Relaxed structures: amorphous SiO2/HfO2 with an oxide layer of 75% Ho and 25% W

Each slab has the added oxide between SiO2 below and HfO2 above. Learned potentials melted, quenched and relaxed it. DFT then relaxed only its middle, for up to 12 steps.

A slab (Hf24Ho6O111Si24W2), relaxed in r2SCAN:
167
Lattice="10.5 0 0 0 10.5 0 0 0 29" pbc="T T F"
O 4.976 3.59 5.038
O 7.311 4.863 5.089
O 5.118 6.359 5.098
O 6.064 8.851 5.15
O 5.819 0.955 5.239
O 8.697 2.614 5.344
O 8.28 0.032 5.37
O 0.345 1.408 5.416
O 3.318 1.573 5.516
Si 5.746 4.946 5.554
Si 4.845 2.131 5.79
O 9.864 5.05 5.847
Si 5.002 7.804 5.827
O 3.46 8.271 5.753
Si 6.719 10.214 5.775
Si 9.296 1.217 5.92
Si 8.514 4.124 5.901
Si 1.825 1.175 6.094
O 1.703 10.051 6.099
O 1.164 7.209 6.305
Si 2.095 8.552 6.58
Si 0.31 5.913 6.879
O 5.679 4.941 7.187
O 5.481 2.404 7.3
O 1.847 2.175 7.382
O 7.958 3.794 7.398
O 5.318 7.782 7.428
O 6.62 9.999 7.412
O 9.252 0.925 7.549
O 1.253 4.799 7.611
Si 6.4 3.652 7.871
O 9.771 6.56 7.904
O 2.117 8.838 8.178
Si 1.799 3.466 8.36
Si 5.643 9.071 8.361
O 8.858 8.914 8.578
O 4.357 10.012 8.679
Si 8.948 0.033 8.88
O 3.327 3.889 8.999
Si 9.072 7.377 9.103
O 6.514 3.381 9.402
Si 2.967 9.514 9.37
O 7.683 6.593 9.474
O 7.579 0.466 9.623
O 0.784 3.291 9.579
O 6.017 8.42 9.778
O 2.303 0.432 9.919
O 10.134 0.391 9.954
O 5.009 5.919 10.146
Si 3.921 4.678 10.344
Si 6.332 6.911 10.346
O 9.994 7.417 10.447
O 2.939 8.549 10.67
Si 0.926 0.569 10.878
Si 6.502 3.44 10.992
O 5.271 0.379 11.094
Si 6.849 0.55 11.068
O 4.823 3.499 11.184
O 2.667 4.875 11.31
Ho 3.668 1.621 11.536
Ho 0.788 3.983 11.534
O 7.171 4.763 11.473
O 7.13 2.079 11.598
O 1.314 1.878 11.746
O 6.698 7.325 11.915
O 1.054 9.862 11.933
Si 10.185 7.095 12.039
O 7.584 9.953 12.024
Si 2.211 8.713 12.168
O 9.895 5.523 12.336
O 1.208 7.448 12.464
Si 7.471 8.537 12.767
O 8.969 7.84 12.89
O 3.319 9.14 13.229
Ho 7.757 5.516 13.365
O 3.934 1.678 13.572
O 9.261 1.677 14.024
O 7.166 3.437 13.965
O 5.678 5.868 14.157
O 6.805 8.622 14.226
O 2.937 5.973 14.4
Ho 4.66 9.825 14.81
O 6.314 0.911 14.859
W 7.691 2.037 14.904
O 1.34 2.56 14.885
Hf 3.234 2.45 15.169
W 4.376 6.046 15.312
O 8.281 5.794 15.417
O 1.107 9.954 15.438
Hf 0.106 1.132 15.507
O 4.461 7.837 15.833
O 4.119 4.128 15.905
O 9.895 8.034 15.851
O 8.746 0.379 16.149
O 3.533 0.781 16.119
Ho 7.887 7.926 16.172
O 8.052 2.948 16.425
Si 0.732 8.671 16.401
O 1.902 7.633 16.79
Hf 8.575 4.884 17.144
O 4.831 5.956 17.374
O 0.005 1.774 17.474
O 5.384 9.971 17.526
O 10.3 5.522 17.681
O 7.583 6.463 17.779
O 0.327 9.462 17.846
O 5.227 2.449 17.927
O 2.589 2.692 17.974
Hf 3.997 4.174 18.024
Hf 9.082 0.154 18.116
Hf 3.467 7.47 18.065
Hf 3.774 0.802 18.167
O 7.908 9.025 18.19
O 3.039 9.432 18.327
O 2.572 5.485 18.472
O 7.61 4.04 18.907
O 7.507 0.899 19.126
Hf 0.917 2.302 19.191
Hf 6.25 9.598 19.174
Hf 0.766 6.03 19.312
Hf 6.443 2.533 19.484
O 2.196 0.807 19.585
Ho 6.662 5.946 19.56
O 5.247 7.777 19.594
Hf 1.381 9.381 19.613
O 2.22 7.568 19.665
O 10.193 0.676 19.811
O 5.083 4.279 19.795
O 5.031 0.725 19.851
O 0.226 4.115 19.873
O 10.251 7.731 19.872
O 3.228 2.468 21.443
O 8.479 2.464 21.442
O 3.23 5.961 21.437
O 8.478 5.966 21.438
O 3.228 9.477 21.435
O 8.476 9.476 21.434
O 0.503 2.466 21.641
O 5.754 2.463 21.631
O 0.501 5.963 21.635
O 5.752 5.959 21.638
O 0.501 9.468 21.631
O 5.75 9.463 21.635
Hf 4.635 0.713 21.923
Hf 9.885 0.716 21.926
Hf 4.635 4.21 21.928
Hf 9.887 4.213 21.929
Hf 4.641 7.711 21.925
Hf 9.888 7.716 21.922
Hf 1.972 2.465 23.029
Hf 7.218 2.461 23.024
Hf 1.973 5.963 23.02
Hf 7.223 5.96 23.023
Hf 1.972 9.468 23.019
Hf 7.223 9.465 23.02
O 3.261 0.716 23.397
O 6.068 0.713 23.449
O 8.51 0.713 23.398
O 3.263 4.215 23.401
O 8.511 4.215 23.397
O 0.826 7.716 23.443
O 3.265 7.717 23.39
O 6.076 7.711 23.449
O 8.515 7.717 23.391
O 0.819 0.713 23.453
O 0.822 4.217 23.455
O 6.071 4.209 23.453

A slab (Hf24Ho6O111Si24W2), relaxed in r2SCAN:
167
Lattice="10.5 0 0 0 10.5 0 0 0 30" pbc="T T F"
O 4.485 0.013 5.027
O 4.401 7.62 5.089
O 4.502 2.638 5.573
Si 3.951 9.093 5.625
O 2.312 8.982 5.667
O 3.802 5.15 5.769
Si 5.057 1.201 6.024
O 6.688 1.162 6.189
O 2.048 3.235 6.401
Si 3.596 3.694 6.417
Si 4.222 6.594 6.37
O 0.42 6.954 6.803
Si 1.615 8.083 6.876
O 10.227 4.294 7.026
O 8.996 0.065 7.075
O 5.656 6.439 7.112
O 4.698 9.013 7.089
O 8.428 6.353 7.302
O 2.917 7.122 7.285
Si 7.608 0.792 7.505
O 4.47 0.941 7.541
Si 0.862 3.185 7.501
Si 9.959 5.845 7.543
O 0.477 1.61 7.684
O 0.916 9.347 7.677
Si 10.395 0.1 7.938
O 4.059 3.789 7.965
Si 6.963 6.134 8.004
Si 5.059 10.08 8.237
O 6.933 4.547 8.295
O 8.03 2.126 8.376
O 6.671 10.283 8.403
O 1.39 3.783 8.928
Si 7.261 3.279 9.232
O 10.248 5.826 9.15
O 6.87 6.943 9.378
Si 4.391 3.441 9.512
O 4.127 9.956 9.511
O 9.955 10.349 9.488
O 5.817 2.694 9.636
Si 0.787 4.874 9.963
O 4.404 4.889 10.306
O 3.432 2.518 10.454
O 1.954 5.859 10.541
O 8.074 3.686 10.566
O 8.141 8.747 10.683
Si 6.908 7.696 10.792
Si 9.517 9.562 10.826
O 5.472 8.438 10.973
Si 4.215 9.428 11.011
O 0.078 3.97 11.097
Si 3.295 5.398 11.361
O 0.185 8.586 11.408
O 2.748 8.922 11.39
Si 9.128 3.796 11.791
O 9.368 0.192 11.949
O 4.589 0.085 12.085
Si 3.358 2.697 12.085
O 6.956 6.787 12.102
O 2.594 4.177 12.28
Si 1.469 8.775 12.361
O 2.279 1.637 12.617
O 3.813 6.259 12.603
O 9.016 5.093 12.728
O 6.971 0.923 12.835
O 8.954 2.557 12.825
O 4.696 2.835 12.91
Si 8.568 0.99 13.071
O 1.77 7.632 13.43
O 1.269 10.039 13.448
W 5.681 10.244 13.582
Si 1.541 1.107 13.931
O 4.782 8.587 13.91
Hf 6.429 7.164 13.964
O 7.184 9.178 13.982
Hf 2.397 5.727 14.058
Si 9.299 5.529 14.258
O 8.57 6.976 14.422
O 0.548 2.251 14.54
O 8.97 0.518 14.578
O 0.415 5.633 14.611
O 5.081 0.738 14.844
O 6.008 5.42 14.806
Ho 5.212 3.357 14.923
O 2.391 0.852 15.31
O 3.011 4.047 15.268
O 8.705 4.496 15.336
Ho 2.566 8.994 15.273
O 2.675 6.695 15.727
Ho 8.893 8.909 15.652
O 0.545 8.42 15.792
O 6.801 2.38 15.934
Ho 8.905 2.356 15.871
O 6.856 7.771 16.111
Hf 1.716 2.727 16.258
O 4.451 9.219 16.465
Hf 0.746 6.665 16.716
Ho 7.122 5.509 16.854
O 1.029 4.577 17.208
O 4.933 6.538 17.246
O 9.272 6.747 17.271
O 0.119 2.095 17.381
O 5.418 3.992 17.364
W 5.543 8.251 17.422
O 3.001 2.645 17.745
Ho 3.448 5.005 17.728
O 8.16 1.152 17.793
O 9.522 9.341 17.777
O 8.197 3.871 17.89
Hf 6.622 2.461 18.032
O 1.967 7.047 18.233
O 2.232 10.144 18.159
O 6.964 9.133 18.315
O 5.242 0.752 18.468
Hf 10.089 4.058 18.736
Hf 9.906 0.601 18.767
O 6.868 6.704 18.907
Hf 3.376 1.086 18.999
Hf 8.772 7.812 18.98
O 4.444 8.391 18.967
Hf 2.303 8.63 19.493
O 9.755 5.766 19.717
O 9.405 2.481 19.774
O 3.883 5.253 19.87
O 0.383 8.572 20.014
Hf 6.632 10.427 19.967
O 6.505 2.091 20.099
O 1.14 3.777 20.114
Hf 5.162 6.868 20.194
O 8.621 10.169 20.166
O 0.798 0.807 20.364
O 3.724 2.436 20.583
O 3.284 10.318 20.635
O 6.254 8.57 20.894
O 8.853 7.639 21.024
O 3.286 7.663 21.155
Hf 2.723 4.207 21.345
Hf 0.017 2.417 21.462
Hf 5.37 2.426 21.838
Hf 10.111 5.992 21.78
O 6.004 6.148 21.837
Hf 9.996 9.407 21.768
O 6.182 0.359 21.949
O 1.637 5.73 22.093
Hf 2.541 0.639 22.328
O 9.731 4.063 22.375
Hf 7.403 7.682 22.41
O 9.689 0.895 22.471
O 1.789 2.567 22.501
O 4.423 4.191 22.603
O 1.255 9.694 22.632
O 7.211 2.77 22.666
O 0.169 7.605 22.88
Hf 2.26 7.762 22.884
O 8.345 9.361 23.027
O 8.467 6.104 23.116
O 4.257 1.381 23.152
Hf 7.979 1.02 23.587
Hf 5.064 5.904 23.626
O 3.377 9.495 23.584
Hf 5.297 9.946 23.566
O 5.862 7.974 23.736
Hf 8.103 4.146 23.801
O 3.31 6.635 24.128
O 6.449 4.905 24.6
O 8.701 2.491 24.705
O 6.537 0.327 24.756

A slab (Hf24Ho6O111Si24W2), relaxed in r2SCAN:
167
Lattice="10.5 0 0 0 10.5 0 0 0 30" pbc="T T F"
O 0.985 2.749 5.421
O 1.237 5.369 5.547
O 4.037 5.784 5.619
O 2.121 0.061 5.795
O 10.129 0.573 5.795
O 2.299 7.861 5.772
O 9.185 4.072 6.003
Si 1.067 1.28 6.13
Si 0.334 4.105 6.118
O 6.572 4.59 6.106
Si 2.515 6.272 6.096
O 8.583 8.67 6.1
O 7.373 2.01 6.183
O 6.233 7.219 6.167
Si 5.492 5.781 6.433
Si 7.741 3.559 6.634
O 6.373 9.893 6.64
Si 1.964 9.177 6.67
Si 9.562 9.841 6.708
Si 7.108 8.425 6.799
Si 7.122 0.737 7.198
O 0.416 9.106 7.22
O 8.574 0.166 7.725
O 1.441 1.63 7.699
O 0.587 4.054 7.719
O 2.531 6.176 7.713
O 5.068 5.57 7.993
O 2.905 9.26 7.996
O 7.752 3.458 8.29
O 3.155 3.699 8.263
Si 1.657 3.068 8.435
O 7.347 8.009 8.358
O 6.284 1.317 8.454
Si 3.575 5.255 8.547
Si 7.172 2.395 9.37
Si 2.646 9.163 9.585
O 1.321 3.072 10.009
O 3.473 7.857 10.023
Si 7.207 7.868 9.964
O 1.096 8.924 9.957
O 8.539 1.827 10.063
O 3.458 5.337 10.129
O 6.206 3.027 10.479
O 8.373 6.902 10.5
O 5.87 7.129 10.539
O 7.15 9.389 10.604
O 3.17 10.371 10.558
O 10.245 5.163 10.674
O 0.283 0.61 11.031
Si 0.649 3.94 11.201
Si 4.481 7.527 11.215
Si 9.512 1.573 11.327
Si 0.412 9.519 11.289
O 9.404 9.056 11.535
Si 9.132 5.942 11.569
Si 3.343 4.949 11.684
O 5.093 1.095 11.791
Si 5.483 2.668 11.903
O 10.14 2.917 11.968
O 4.19 3.648 12.023
Si 7.986 9.736 11.972
Si 3.983 10.454 11.986
O 1.823 4.603 12.13
O 4.57 8.861 12.171
O 3.891 6.404 12.291
O 8.504 0.775 12.38
O 8.18 4.944 12.37
O 1.172 8.86 12.584
O 9.876 6.848 12.716
O 6.373 2.939 13.16
O 7.28 9.171 13.264
O 3.247 0.066 13.39
Si 0.329 7.827 13.623
O 0.851 1.071 13.838
Ho 3.353 8.185 14.13
Hf 7.615 4.098 14.168
O 6.357 5.762 14.373
O 1.529 7.058 14.374
Ho 7.845 7.481 14.428
O 9.799 8.717 14.523
Ho 9.483 0.672 14.788
O 9.031 5.614 14.837
O 8.47 2.481 14.998
W 2.014 0.714 15.201
O 2.693 9.598 15.589
O 4.005 6.851 15.684
O 2.967 2.075 15.81
O 0.322 4.085 16.094
O 0.564 0.634 16.261
Ho 2.314 5.478 16.328
Hf 5.695 5.865 16.279
O 7.024 7.581 16.347
O 7.446 4.558 16.492
W 9.539 5.242 16.55
O 0.298 6.556 16.64
O 4.417 4.356 16.858
O 5.515 1.748 18.087
Ho 7.479 2.775 18.052
O 1.996 4.095 18.092
O 9.372 4.084 18.124
O 8.859 6.489 18.101
O 8.977 9.219 18.061
O 9.259 1.515 18.178
Hf 3.769 2.805 18.195
O 2.431 6.661 18.162
O 5.561 9.282 18.177
O 2.127 1.573 18.31
O 5.554 6.649 18.25
Ho 0.391 8.125 18.321
O 2.274 9.255 18.266
Hf 7.319 8.117 18.41
Hf 0.427 2.727 18.601
Hf 3.905 8.183 18.676
O 4.015 4.28 19.64
O 7.247 4.332 19.584
Hf 9.069 0.141 19.692
Hf 5.631 0.329 19.697
Hf 2.122 5.408 19.744
Hf 2.143 0.157 19.775
Hf 9.107 5.398 19.793
Hf 5.636 5.463 19.866
O 0.333 9.635 19.917
O 7.319 9.562 19.93
O 0.385 4.242 20.041
O 3.897 1.62 20.145
O 7.358 1.577 20.117
O 0.37 6.758 20.083
O 3.933 9.572 20.131
O 0.389 1.604 20.241
O 7.395 6.853 20.191
O 3.872 6.825 20.26
O 2.121 0.449 21.863
O 5.63 0.453 21.86
O 9.131 0.452 21.856
O 2.119 5.701 21.864
O 5.628 5.706 21.86
O 9.126 5.705 21.867
O 2.124 2.973 22.062
O 5.626 2.977 22.053
O 9.125 2.979 22.054
O 2.134 8.226 22.059
O 5.633 8.229 22.051
O 9.136 8.227 22.059
Hf 0.372 1.859 22.346
Hf 3.876 1.861 22.348
Hf 7.378 1.861 22.341
Hf 3.883 7.112 22.346
Hf 7.382 7.112 22.347
Hf 0.383 7.11 22.353
Hf 2.124 4.444 23.448
Hf 5.628 4.446 23.442
Hf 9.125 4.445 23.448
Hf 2.134 9.695 23.448
Hf 5.635 9.694 23.443
Hf 9.136 9.697 23.443
O 0.377 0.484 23.817
O 3.879 0.486 23.816
O 7.387 0.486 23.811
O 0.377 5.734 23.825
O 3.875 5.736 23.814
O 7.374 5.738 23.82
O 0.371 3.293 23.874
O 3.879 3.297 23.873
O 7.374 3.295 23.87
O 0.387 8.542 23.88
O 3.889 8.545 23.874
O 7.382 8.545 23.872

A slab (Hf24Ho6O111Si24W2), relaxed in r2SCAN:
167
Lattice="10.5 0 0 0 10.5 0 0 0 30" pbc="T T F"
O 5.09 1.649 5.442
O 3.092 10.142 5.424
O 2.459 2.173 5.457
O 7.808 2.2 5.707
O 2.63 7.328 5.731
Si 3.602 1.123 5.927
O 10.441 2.784 6.022
O 6.095 4.151 5.968
O 2.141 4.635 6.115
O 9.418 0.23 6.185
Si 6.279 2.517 6.159
O 0.182 6.115 6.177
Si 3.26 8.761 6.275
Si 1.507 3.139 6.354
Si 9.194 1.832 6.483
Si 1.749 6.162 6.507
O 4.846 8.746 6.498
O 8.343 5.433 6.614
O 9.32 8.074 6.742
O 6.265 6.781 6.914
Si 6.777 5.261 6.959
O 7.219 9.412 7.037
Si 9.443 6.507 7.113
Si 8.832 9.543 7.138
Si 6.088 8.315 7.404
O 3.617 1.126 7.558
O 6.202 2.205 7.758
O 2.619 8.9 7.752
O 1.699 2.822 7.949
O 8.988 1.961 8.108
O 1.749 6.509 8.115
O 6.53 4.688 8.459
Si 3.077 2.262 8.585
O 9.324 9.931 8.636
O 4.138 3.494 8.685
O 9.465 6.393 8.745
Si 5.746 3.326 8.836
Si 2.61 7.685 8.827
O 5.972 8.357 9.037
O 3.969 6.852 9.141
Si 9.26 0.902 9.318
O 10.338 4.175 9.917
O 2.932 1.422 9.956
O 0.123 1.44 10.083
Si 5.121 7.504 10.087
O 2.001 8.423 10.093
Si 9.749 5.671 10.163
O 6.042 2.936 10.34
O 8.174 0.862 10.542
Si 0.113 2.904 10.867
O 8.353 5.383 10.911
O 6.069 6.521 10.899
Ho 2.378 10.244 11.13
O 0.185 6.55 11.154
O 4.412 8.455 11.22
O 1.524 3.191 11.551
Si 7.116 5.741 11.848
Si 5.708 3.106 11.899
Si 8.204 1.564 12.013
O 9.373 2.706 11.951
O 0.659 9.117 12.227
O 4.16 3.022 12.299
Si 0.854 7.476 12.309
O 6.294 4.492 12.442
O 6.717 1.981 12.488
O 2.442 7.113 12.53
Si 2.589 2.836 12.718
Si 3.834 7.937 12.698
O 2.426 1.236 13.011
O 7.685 6.45 13.188
O 8.567 0.565 13.269
O 3.534 9.393 13.327
O 4.957 7.11 13.455
O 0.059 7.218 13.752
O 2.152 3.744 13.966
O 7.524 9.029 14.2
Ho 10.168 9.416 14.172
Si 7.565 0.12 14.571
Hf 6.603 7.341 14.55
Hf 3.046 0.258 14.745
O 6.16 0.749 14.878
O 1.341 10.143 15.188
Ho 9.857 6.263 15.635
O 8.796 0.194 15.683
O 3.436 2.048 15.66
Hf 1.972 3.559 15.939
O 4.972 7.454 15.999
O 1.317 5.504 16.196
O 7.521 6.585 16.158
O 9.675 8.353 16.205
O 7.305 2.772 16.485
O 4.203 10.091 16.454
Ho 5.45 1.766 16.654
O 0.388 2.65 16.681
O 6.797 9.365 16.931
W 5.166 8.709 17.201
O 8.988 4.908 17.282
Hf 8.96 2.89 17.409
W 9.22 9.749 17.413
O 3.019 3.865 17.686
O 0.375 10.188 17.819
O 8.524 0.838 18.135
Hf 7.429 5.977 18.145
Ho 2.19 6.007 18.181
O 3.579 8.253 18.34
O 6.096 4.631 18.544
O 6.001 7.617 18.631
O 5.578 0.987 18.723
O 0.91 7.694 18.718
O 8.758 8.735 18.848
O 0.804 4.474 18.85
O 2.626 0.873 18.968
Hf 1.94 9.457 19.137
Hf 2 2.787 19.154
O 8.68 3.067 19.442
O 8.751 6.119 19.71
O 3.678 5.991 19.859
Ho 7.459 1.1 20.047
Hf 5.042 4.438 20.236
Hf 4.714 7.726 20.25
Hf 10.052 7.699 20.24
Hf 4.381 0.834 20.31
O 3.603 2.897 20.266
Hf 9.957 4.405 20.291
O 3.474 9.469 20.508
O 0.743 2.786 20.729
O 0.664 9.434 20.657
O 6.075 2.593 20.792
O 0.616 6.133 20.828
O 5.997 6.174 20.836
O 6.045 9.886 20.753
O 4.739 0.911 22.403
O 9.989 0.916 22.391
O 4.734 4.406 22.405
O 9.984 4.411 22.392
O 4.735 7.902 22.404
O 9.986 7.913 22.393
O 2.018 0.91 22.587
O 7.267 0.909 22.596
O 2.014 4.415 22.589
O 7.261 4.406 22.605
O 2.016 7.913 22.589
O 7.264 7.908 22.6
Hf 0.901 2.662 22.87
Hf 6.15 2.656 22.891
Hf 0.9 6.163 22.873
Hf 6.15 6.157 22.891
Hf 0.901 9.663 22.873
Hf 6.153 9.658 22.887
Hf 3.484 0.909 23.984
Hf 8.742 0.909 23.982
Hf 3.483 4.41 23.985
Hf 8.742 4.407 23.983
Hf 3.483 7.909 23.985
Hf 8.74 7.909 23.983
O 10.037 2.662 24.349
O 10.036 6.16 24.349
O 10.035 9.664 24.348
O 2.337 2.661 24.4
O 4.78 2.656 24.364
O 7.594 2.656 24.416
O 2.337 6.163 24.404
O 4.78 6.154 24.364
O 7.595 6.16 24.413
O 2.337 9.661 24.407
O 4.779 9.659 24.354
O 7.594 9.66 24.413

A slab (Hf24Ho6O111Si24W2), relaxed in r2SCAN:
167
Lattice="10.5 0 0 0 10.5 0 0 0 29" pbc="T T F"
O 4.387 8.602 5.01
O 2.157 7.042 5.15
O 7.006 9.18 5.175
O 1.742 9.541 5.228
O 4.971 0.527 5.42
O 9.665 8.575 5.437
Si 2.89 8.423 5.585
Si 5.517 9.542 5.727
O 10.315 5.756 5.83
O 5.868 2.868 5.864
O 2.182 4.626 5.889
O 7.888 6.806 5.934
O 10.125 0.453 5.957
O 8.047 4.34 6.034
Si 8.16 8.385 6.009
Si 0.329 9.527 6.047
Si 1.388 6 6.127
O 3.144 2.26 6.173
Si 4.702 1.822 6.331
O 0.4 2.81 6.348
Si 8.85 5.644 6.498
Si 1.938 3.24 6.652
Si 7.188 3.207 6.756
Si 9.874 1.693 6.929
O 8.286 2.009 6.912
O 3.113 8.473 7.202
O 5.635 9.435 7.34
O 8.072 8.752 7.603
O 0.643 9.047 7.585
O 1.496 6.551 7.659
O 4.987 1.571 7.924
O 8.966 5.626 8.122
Si 1.843 8.073 8.126
O 1.97 3.516 8.237
O 6.578 3.609 8.226
O 10.328 1.296 8.414
Si 6.776 9.222 8.467
O 7.376 0.177 8.948
Si 5.501 2.665 9.015
Si 9.394 5.995 9.645
O 4.122 3.216 9.668
O 1.904 8.217 9.716
Si 2.427 3.27 9.796
O 9.835 7.581 9.758
O 6.239 8.557 9.834
Si 10.499 1.079 9.978
O 0.013 5.008 10.189
Si 7.496 0.965 10.317
O 6.392 2.155 10.291
O 1.203 2.153 10.359
O 0.206 10.059 10.425
O 8.056 5.778 10.547
Si 0.488 8.43 10.55
O 9.014 1.5 10.684
O 2.453 4.202 11.108
Si 5.917 9.223 11.299
O 4.367 9.667 11.354
O 6.987 10.496 11.536
O 3.702 1.655 11.865
Ho 0.416 3.994 11.98
O 6.168 4.783 12.047
Si 7.703 5.158 11.999
O 0.586 7.936 12.049
Ho 4.462 3.605 12.316
Si 3.607 0.182 12.41
O 8.669 3.895 12.452
O 6.238 8.194 12.482
O 2.006 10.361 12.753
O 8.125 6.401 13.059
O 1.134 2.346 13.291
Ho 7.899 1.954 13.412
Si 7.369 7.782 13.534
O 5.78 2.301 13.615
O 0.845 5.359 13.728
O 8.588 8.768 13.849
O 4.249 10.374 13.865
O 3.637 4.973 13.983
Ho 0.014 7.608 14.021
W 1.075 0.732 14.128
O 9.719 0.92 14.052
O 7.053 0.279 14.836
W 2.191 5.32 14.94
O 0.518 9.532 14.869
O 6.605 7.381 14.972
Hf 5.291 0.959 15.088
O 7.178 4.872 15.191
O 1.967 1.284 15.607
O 8.335 2.572 15.556
O 1.889 7.006 15.551
Si 7.605 6.326 15.736
Ho 8.919 10.063 15.711
O 9.102 6.915 15.754
Si 7.111 3.487 15.996
O 1.917 3.978 16.018
O 5.646 2.816 16.071
O 4.452 0.616 17.091
O 10.269 0.803 17.266
O 7.266 6.307 17.347
O 3.565 6.014 17.371
O 7.7 8.953 17.397
Hf 1.802 2.308 17.463
O 3.526 8.66 17.514
O 7.334 3.683 17.62
Ho 5.302 7.441 17.609
O 0.205 8.69 17.566
O 7.222 1.083 17.689
O 0.098 3.36 17.683
O 0.244 6.16 17.662
O 3.639 3.131 17.83
Hf 1.948 7.359 17.856
Hf 9.119 7.425 17.948
Hf 8.948 2.163 18.017
Hf 5.441 2.136 18.08
O 2.019 0.726 18.748
Hf 3.753 10.051 18.939
Hf 0.242 10.098 19.028
Hf 3.65 4.792 19.069
Hf 7.249 10.074 19.102
Hf 0.232 4.799 19.153
Hf 7.16 4.98 19.214
O 5.421 5.98 19.199
O 2.015 6.015 19.404
O 8.89 6.017 19.382
O 5.535 8.733 19.365
O 5.404 0.721 19.497
O 9.021 0.746 19.464
O 1.868 3.48 19.51
O 1.938 8.758 19.526
O 5.529 3.518 19.591
O 8.918 3.489 19.603
O 8.997 8.714 19.576
O 0.208 4.629 21.222
O 3.708 4.63 21.223
O 7.21 4.626 21.222
O 0.216 9.88 21.218
O 3.715 9.875 21.218
O 7.21 9.878 21.221
O 0.209 2.103 21.416
O 3.712 2.101 21.409
O 7.207 2.101 21.413
O 3.709 7.35 21.419
O 7.213 7.348 21.41
O 0.206 7.352 21.416
Hf 1.96 3.219 21.702
Hf 5.458 3.22 21.704
Hf 8.958 3.218 21.704
Hf 1.959 8.466 21.701
Hf 5.462 8.466 21.703
Hf 8.959 8.468 21.701
Hf 0.211 0.631 22.802
Hf 3.712 0.631 22.8
Hf 7.208 0.633 22.804
Hf 0.204 5.881 22.807
Hf 3.706 5.88 22.809
Hf 7.21 5.882 22.806
O 1.963 1.777 23.225
O 5.457 1.781 23.232
O 8.957 1.781 23.231
O 1.957 4.585 23.178
O 5.456 4.588 23.179
O 8.957 4.588 23.177
O 1.953 7.027 23.231
O 5.462 7.029 23.23
O 8.955 7.033 23.237
O 1.964 9.835 23.173
O 5.463 9.838 23.175
O 8.963 9.841 23.169
